Relaxed crystal structures

RhSe2Cl7 (P21/c), relaxed in r2SCAN+rVV10:
{"group": "P2_1/c", "cell": {"a": 7.74, "b": 12.894, "c": 12.432, "beta": 122.58}, "sites": [["Rh", "4e", 0.0512, 0.1066, 0.1015], ["Se", "4e", 0.4019, 0.0833, 0.1713], ["Se", "4e", -0.0409, 0.6615, 0.2213], ["Cl", "4e", 0.0566, 0.2144, 0.5836], ["Cl", "4e", 0.0237, 0.5771, 0.6115], ["Cl", "4e", 0.3472, 0.2068, 0.4318], ["Cl", "4e", -0.0076, -0.0192, 0.6413], ["Cl", "4e", 0.4319, 0.725, 0.2395], ["Cl", "4e", 0.3058, -0.1136, -0.0221], ["Cl", "4e", 0.5228, -0.0116, 0.3412]]}
